Relaxed structures: P63/mmc Hf(10-10) on P4132 Nb3Al2C(100)

6 cells of Hf(10-10) on 2 of Nb3Al2C(100), with [0001] along [011]; the film is strained by +4.9% and −0.3% in the plane and −1.6% along its normal. The learned potential PET-MAD placed the film on the substrate, for up to three pairs of terminations. DFT then relaxed up to 6 Å on each side of the interface, with the rest of the substrate held and the rest of the film rigid, and the same atoms of each slab alone.

The interface (Al28C14Hf60Nb42), relaxed in r2SCAN+rVV10:
144
Lattice="7.0812 7.0812 0 -7.0812 7.0812 0 0 0 38.4" pbc="T T F"
Al -4.86 9.173 6.875
Al 2.221 9.173 6.875
Nb -0.238 0.921 7.099
Nb -0.238 8.002 7.099
Nb 0.284 4.331 7.628
Nb 0.283 11.413 7.628
Al -2.228 5.972 7.684
Al 4.853 5.972 7.684
C -0.903 2.674 8.067
C -0.903 9.755 8.067
Nb -5.025 6.737 8.313
Nb 2.056 6.737 8.313
Al -4.041 4.046 8.451
Al 3.04 4.046 8.451
Nb -2.639 8.597 8.713
Nb 4.442 8.597 8.713
Nb 0.87 2.095 9.406
Nb 0.87 9.177 9.406
Al -0.485 6.569 9.505
Al -0.485 13.65 9.505
Nb -1.438 3.858 9.898
C -4.421 7.979 9.926
C 2.661 7.979 9.926
Nb -1.438 10.939 9.898
Al 1.28 4.802 10.294
Al 1.28 11.883 10.294
Nb -3.22 6.193 10.478
Nb 3.861 6.193 10.478
Nb -3.845 9.734 11.12
Nb 3.236 9.734 11.12
Al -1.275 8.349 11.29
Al 5.806 8.349 11.29
C -2.651 4.428 11.676
Nb -5.623 7.383 11.692
Nb 1.458 7.383 11.692
C -2.651 11.509 11.676
Al 0.497 3.045 12.085
Al 0.497 10.127 12.085
Nb -0.885 5.627 12.252
Nb -0.885 12.709 12.252
Nb -4.426 4.994 12.885
Nb 2.655 4.994 12.885
Al -3.042 7.58 13.066
Al 4.039 7.58 13.066
Nb -2.096 3.219 13.459
C 0.885 6.183 13.465
Nb -2.075 10.304 13.452
C 0.876 13.269 13.465
Al 2.264 2.267 13.839
Al 2.277 9.351 13.865
Nb -0.318 0.89 14.026
Nb -0.301 7.958 14.012
Nb 0.3 4.412 14.656
Nb 0.327 11.493 14.671
Al -2.286 5.799 14.831
Al 4.84 5.813 14.845
Nb 2.105 6.734 15.234
Nb -5.005 6.768 15.236
C -0.855 9.723 15.232
C -0.935 2.673 15.264
Al 3.087 4.026 15.596
Nb -2.636 8.538 15.75
Al 3.016 11.129 15.666
Nb 4.433 8.516 15.802
Nb 0.848 2.126 16.434
Nb 0.931 9.143 16.439
Al -0.511 6.553 16.57
Al -0.502 13.629 16.634
C -4.399 8.018 16.935
Nb -1.461 3.918 17.05
C 2.716 7.915 17.016
Nb -1.392 10.897 17.047
Al 1.338 4.688 17.356
Nb 3.911 6.103 17.623
Nb -3.251 6.192 17.561
Al 1.265 11.764 17.608
Nb -3.787 9.754 18.135
Al -1.18 8.418 18.241
Nb 3.289 9.799 18.161
Al -1.274 1.343 18.466
Nb 1.446 7.112 18.51
Nb -5.727 7.384 18.484
C -2.497 11.358 18.909
C -2.704 4.548 18.989
Hf 0.496 3.418 19.702
Hf -0.831 12.549 19.675
Hf 1.041 9.676 19.847
Hf -1.716 6.262 19.98
Hf -4.594 5.282 20.279
Hf 3.655 7.611 20.285
Hf 3.074 4.729 20.464
Hf -4.326 8.39 20.548
Hf -1.773 9.767 20.685
Hf -2.318 3.251 20.763
Hf -0.171 0.885 21.07
Hf 0.887 6.89 21.195
Hf 0.309 11.139 22.563
Hf 1.499 2.934 22.716
Hf 5.087 6.186 22.664
Hf -2.983 7.284 22.711
Hf 2.646 8.852 22.748
Hf -0.779 5.067 22.803
Hf -3.744 4.525 23.501
Hf -6.053 6.933 23.513
Hf -0.27 8.212 23.511
Hf -2.614 10.39 23.52
Hf -1.411 2.111 23.558
Hf 2.158 5.846 23.581
Hf 0.368 3.967 25.421
Hf -1.992 6.328 25.421
Hf 3.909 7.508 25.421
Hf -4.353 8.688 25.421
Hf 1.548 9.868 25.421
Hf -0.812 12.229 25.421
Hf -0.221 1.017 26.261
Hf -2.581 3.377 26.261
Hf 3.32 4.558 26.261
Hf -4.942 5.738 26.261
Hf 0.959 6.918 26.261
Hf -1.401 9.278 26.261
Hf 1.544 2.784 28.14
Hf -0.816 5.145 28.14
Hf 5.085 6.325 28.14
Hf -3.177 7.505 28.14
Hf 2.725 8.685 28.14
Hf 0.364 11.046 28.14
Hf -1.402 2.196 28.983
Hf -3.762 4.556 28.983
Hf 2.139 5.736 28.983
Hf -6.122 6.916 28.983
Hf -0.221 8.097 28.983
Hf -2.582 10.457 28.983
Hf 0.367 3.967 30.786
Hf -1.993 6.327 30.786
Hf 3.908 7.507 30.786
Hf -4.353 8.688 30.786
Hf 1.548 9.868 30.786
Hf -0.813 12.228 30.786
Hf -0.219 1.017 31.588
Hf -2.579 3.378 31.588
Hf 3.322 4.558 31.588
Hf -4.939 5.738 31.588
Hf 0.962 6.919 31.588
Hf -1.399 9.279 31.588

The strained slab of P63/mmc Hf(10-10) alone (Hf60), relaxed in r2SCAN+rVV10:
60
Lattice="7.0812 7.0812 0 -7.0812 7.0812 0 0 0 25.6" pbc="T T F"
Hf 0.404 3.984 7.051
Hf -1.956 6.345 7.051
Hf 3.945 7.525 7.051
Hf -4.317 8.705 7.051
Hf 1.584 9.885 7.051
Hf -0.776 12.246 7.051
Hf -0.186 1.034 7.828
Hf -2.547 3.394 7.828
Hf 3.354 4.574 7.828
Hf -4.907 5.755 7.828
Hf 0.994 6.935 7.828
Hf -1.367 9.295 7.828
Hf 1.584 2.804 9.668
Hf -0.777 5.164 9.668
Hf 5.124 6.344 9.668
Hf -3.137 7.524 9.668
Hf 2.764 8.705 9.668
Hf 0.403 11.065 9.668
Hf -1.367 2.213 10.474
Hf -3.727 4.574 10.474
Hf 2.174 5.754 10.474
Hf -6.088 6.934 10.474
Hf -0.187 8.114 10.474
Hf -2.547 10.475 10.474
Hf 0.404 3.985 12.38
Hf -1.957 6.345 12.38
Hf 3.944 7.525 12.38
Hf -4.317 8.706 12.38
Hf 1.584 9.886 12.38
Hf -0.777 12.246 12.38
Hf -0.186 1.034 13.22
Hf -2.546 3.395 13.22
Hf 3.355 4.575 13.22
Hf -4.906 5.755 13.22
Hf 0.995 6.936 13.22
Hf -1.366 9.296 13.22
Hf 1.58 2.802 15.098
Hf -0.781 5.162 15.098
Hf 5.12 6.342 15.098
Hf -3.141 7.523 15.098
Hf 2.76 8.703 15.098
Hf 0.4 11.063 15.098
Hf -1.366 2.213 15.941
Hf -3.726 4.573 15.941
Hf 2.175 5.754 15.941
Hf -6.087 6.934 15.941
Hf -0.186 8.114 15.941
Hf -2.546 10.474 15.941
Hf 0.403 3.984 17.744
Hf -1.957 6.345 17.744
Hf 3.944 7.525 17.744
Hf -4.318 8.705 17.744
Hf 1.583 9.885 17.744
Hf -0.777 12.246 17.744
Hf -0.183 1.035 18.546
Hf -2.544 3.395 18.546
Hf 3.358 4.576 18.546
Hf -4.904 5.756 18.546
Hf 0.997 6.936 18.546
Hf -1.363 9.296 18.546

The interface (Al28C14Hf60Nb42), relaxed in r2SCAN+rVV10:
144
Lattice="7.0812 7.0812 0 -7.0812 7.0812 0 0 0 38.4" pbc="T T F"
Nb -3.674 9.784 6.97
Nb 3.408 9.784 6.97
Al -1.211 1.227 7.066
Al -1.211 8.309 7.066
C -2.685 4.335 7.466
C -2.685 11.416 7.466
Nb -5.634 7.479 7.648
Nb 1.447 7.479 7.648
Al 0.618 3.098 7.719
Al 0.618 10.18 7.719
Nb -1.05 5.552 7.968
Nb -1.05 12.633 7.968
Nb -4.407 5.018 8.608
Nb 2.674 5.018 8.608
Al -3.059 7.577 8.773
Al 4.022 7.577 8.773
C 0.828 6.151 9.104
C 0.828 13.232 9.104
Nb -2.078 3.198 9.257
Nb -2.078 10.279 9.257
Al 2.272 2.285 9.584
Al 2.272 9.366 9.584
Nb -0.31 0.871 9.776
Nb -0.31 7.952 9.776
Nb 0.309 4.458 10.36
Nb 0.309 11.539 10.36
Al -2.277 5.825 10.55
Al 4.804 5.825 10.55
Nb -5.009 6.78 10.935
Nb 2.072 6.78 10.935
C -0.851 2.649 10.962
C -0.85 9.731 10.962
Al -4.047 4.059 11.334
Al 3.035 4.059 11.334
Nb -2.651 8.54 11.548
Nb 4.43 8.54 11.548
Nb 0.885 2.087 12.151
Nb 0.885 9.168 12.151
Al -0.498 6.583 12.333
Al 6.583 6.583 12.333
Nb -1.454 3.857 12.72
C -4.426 7.966 12.72
C 2.655 7.966 12.72
Nb -1.454 10.938 12.72
Al 1.272 4.813 13.107
Al 1.272 11.894 13.107
Nb -3.225 6.2 13.288
Nb 3.85 6.206 13.284
Nb 3.229 9.749 13.928
Nb -3.849 9.754 13.919
Al -1.267 1.276 14.107
Al -1.27 8.364 14.11
C -2.663 4.434 14.498
C 4.429 4.443 14.506
Nb -5.612 7.383 14.493
Nb 1.444 7.406 14.49
Al 0.504 3.038 14.887
Al 0.503 10.133 14.908
Nb -0.892 5.624 15.077
Nb -0.87 12.712 15.068
Nb -4.427 4.994 15.715
Nb 2.623 4.997 15.66
Al 4.018 7.591 15.844
Al -3.005 7.541 15.878
Nb -2.069 3.238 16.265
C 0.81 6.194 16.262
Nb -2.098 10.353 16.305
C 0.872 13.273 16.299
Al -4.799 9.29 16.623
Al 2.239 9.372 16.709
Nb -0.308 0.886 16.809
Nb -0.315 8.046 16.858
Nb 0.338 4.374 17.496
Nb 0.255 11.532 17.501
Al 4.838 5.945 17.719
Al -2.117 5.834 17.77
Nb 2.018 6.758 17.883
Nb -4.916 6.724 17.958
C -0.851 2.578 18.067
C -0.925 9.81 18.156
Al 2.977 4.019 18.32
Nb -2.578 8.525 18.512
Nb 4.377 8.583 18.451
Al 2.955 11.147 18.507
Hf 1.041 1.888 19.257
Hf 0.808 9.233 19.477
Hf -1.74 11.193 19.821
Hf -1.271 3.729 19.891
Hf -0.366 6.598 20.267
Hf 3.142 6.793 20.291
Hf -3.185 6.056 20.415
Hf 5.988 7.132 20.574
Hf 1.574 4.338 20.695
Hf 1.077 12.037 20.652
Hf -3.482 8.97 20.994
Hf 3.357 9.759 20.993
Hf 0.344 2.149 22.491
Hf -0.714 10.256 22.537
Hf 3.991 5.421 22.561
Hf 1.454 7.984 22.619
Hf -1.912 4.466 22.676
Hf -4.663 6.897 22.7
Hf -1.596 7.434 23.291
Hf 4.505 8.435 23.348
Hf -0.3 13.267 23.422
Hf 0.951 5.063 23.484
Hf 2.179 10.908 23.481
Hf -3.799 9.786 23.599
Hf -0.854 3.269 25.324
Hf -3.214 5.63 25.324
Hf 2.687 6.81 25.324
Hf -5.574 7.99 25.324
Hf 0.327 9.17 25.324
Hf -2.034 11.53 25.324
Hf 2.098 3.86 26.164
Hf -0.263 6.22 26.164
Hf 5.639 7.4 26.164
Hf -2.623 8.58 26.164
Hf 3.278 9.761 26.164
Hf 0.918 12.121 26.164
Hf 0.323 2.086 28.043
Hf -2.038 4.447 28.043
Hf 3.863 5.627 28.043
Hf -4.398 6.807 28.043
Hf 1.503 7.987 28.043
Hf -0.858 10.348 28.043
Hf 0.917 5.038 28.886
Hf -1.443 7.399 28.886
Hf 4.458 8.579 28.886
Hf -3.803 9.759 28.886
Hf 2.098 10.939 28.886
Hf -0.263 13.3 28.886
Hf -0.854 3.269 30.688
Hf -3.215 5.629 30.688
Hf 2.686 6.809 30.688
Hf -5.575 7.989 30.688
Hf 0.326 9.17 30.688
Hf -2.034 11.53 30.688
Hf 2.1 3.86 31.491
Hf -0.26 6.22 31.491
Hf 5.641 7.401 31.491
Hf -2.621 8.581 31.491
Hf 3.281 9.761 31.491
Hf 0.92 12.121 31.491

The interface (Al28C14Hf60Nb42), relaxed in r2SCAN+rVV10:
144
Lattice="7.0812 7.0812 0 -7.0812 7.0812 0 0 0 38.4" pbc="T T F"
C -2.552 4.5 6.992
Nb -5.492 7.45 7.016
Nb 1.589 7.45 7.016
C -2.552 11.582 6.992
Al 0.4 2.97 7.155
Al 0.4 10.052 7.155
Nb -0.827 5.526 7.267
Nb -0.827 12.607 7.267
Nb -4.379 4.99 7.799
Nb 2.702 4.99 7.799
Al -2.957 7.614 8.061
Al 4.124 7.614 8.061
C -6.181 6.184 8.462
C 0.901 6.184 8.462
Nb -2.094 3.253 8.628
Nb -2.094 10.335 8.628
Al 2.28 2.288 8.923
Al 2.28 9.369 8.923
Nb -0.319 0.88 9.06
Nb -0.319 7.962 9.06
Nb 0.309 4.469 9.673
Nb 0.309 11.55 9.673
Al -2.279 5.838 9.876
Al 4.802 5.838 9.876
C -0.85 2.65 10.3
Nb -4.982 6.764 10.267
Nb 2.099 6.764 10.267
C -0.85 9.731 10.3
Al -4.04 4.067 10.656
Al 3.041 4.067 10.656
Nb -2.655 8.532 10.866
Nb 4.426 8.532 10.866
Nb 0.891 2.083 11.482
Nb 0.891 9.165 11.482
Al -0.497 6.584 11.654
Al 6.585 6.584 11.654
Nb -1.454 3.857 12.04
C -4.426 7.966 12.04
C 2.655 7.966 12.04
Nb -1.454 10.938 12.04
Al 1.272 4.813 12.428
Al 1.272 11.894 12.428
Nb -3.224 6.196 12.609
Nb 3.857 6.196 12.609
Nb -3.863 9.746 13.253
Nb 3.233 9.737 13.261
Al -1.266 1.271 13.434
Al -1.271 8.351 13.411
C -2.635 4.411 13.827
C 4.404 4.435 13.819
Nb -5.617 7.385 13.793
Nb 1.461 7.389 13.816
Al 0.505 3.05 14.238
Al 0.497 10.122 14.196
Nb -0.865 5.618 14.41
Nb -0.915 12.71 14.386
Nb -4.415 4.965 14.996
Nb 2.633 5.025 15.069
Al -3.022 7.584 15.175
Al 4.043 7.58 15.203
C 0.867 13.262 15.547
Nb -2.077 3.206 15.64
Nb -2.104 10.318 15.584
C 0.85 6.199 15.663
Al -4.757 9.394 15.973
Al 2.266 9.361 15.996
Nb -0.295 0.903 16.127
Nb -0.344 8.03 16.089
Nb 0.292 11.473 16.76
Nb 0.22 4.376 16.949
Al -2.275 5.816 16.911
Al 4.786 5.841 17.023
Nb -4.904 6.727 17.169
Nb 2.053 6.851 17.354
C -1.003 9.781 17.398
C -0.886 2.573 17.537
Al 2.923 11.102 17.833
Al 2.936 4.156 17.93
Nb 4.386 8.576 17.889
Nb -2.703 8.579 17.988
Nb 1.234 1.983 18.412
Al -0.449 6.765 18.533
Nb 0.823 9.256 18.485
Al -0.207 13.579 18.513
Hf -1.439 11.02 19.279
Hf -2.423 5.216 19.827
Hf -0.81 2.625 19.909
Hf 3.675 6.359 19.869
Hf 0.948 4.958 20.137
Hf -4.834 7.244 20.141
Hf 1.359 11.662 20.215
Hf -3.943 10.094 20.538
Hf 3.498 9.506 20.618
Hf 1.05 7.824 20.733
Hf -1.856 7.997 20.79
Hf 6.312 6.894 21.046
Hf -0.085 9.95 22.439
Hf 1.095 1.707 22.478
Hf -1.297 3.996 22.503
Hf 4.699 4.952 22.572
Hf -3.559 6.124 22.568
Hf 2.706 7.354 22.746
Hf 1.708 4.54 23.288
Hf -0.612 6.869 23.295
Hf -3.021 9.118 23.415
Hf 2.835 10.352 23.439
Hf 0.536 12.841 23.398
Hf 5.36 8.093 23.457
Hf -0.01 2.694 25.272
Hf -2.371 5.055 25.272
Hf 3.53 6.235 25.272
Hf -4.731 7.415 25.272
Hf 1.17 8.595 25.272
Hf -1.191 10.956 25.272
Hf 2.941 3.285 26.113
Hf 0.58 5.645 26.113
Hf 6.482 6.825 26.113
Hf -1.78 8.005 26.113
Hf 4.121 9.186 26.113
Hf 1.761 11.546 26.113
Hf 1.166 1.511 27.991
Hf -1.195 3.872 27.991
Hf 4.706 5.052 27.991
Hf -3.555 6.232 27.991
Hf 2.346 7.412 27.991
Hf -0.015 9.773 27.991
Hf 1.76 4.463 28.834
Hf -0.6 6.824 28.834
Hf 5.301 8.004 28.834
Hf -2.96 9.184 28.834
Hf 2.941 10.364 28.834
Hf 0.58 12.725 28.834
Hf -0.011 2.694 30.637
Hf -2.372 5.054 30.637
Hf 3.529 6.234 30.637
Hf -4.732 7.415 30.637
Hf 1.169 8.595 30.637
Hf -1.191 10.955 30.637
Hf 2.943 3.285 31.439
Hf 0.583 5.645 31.439
Hf 6.484 6.826 31.439
Hf -1.778 8.006 31.439
Hf 4.123 9.186 31.439
Hf 1.763 11.546 31.439
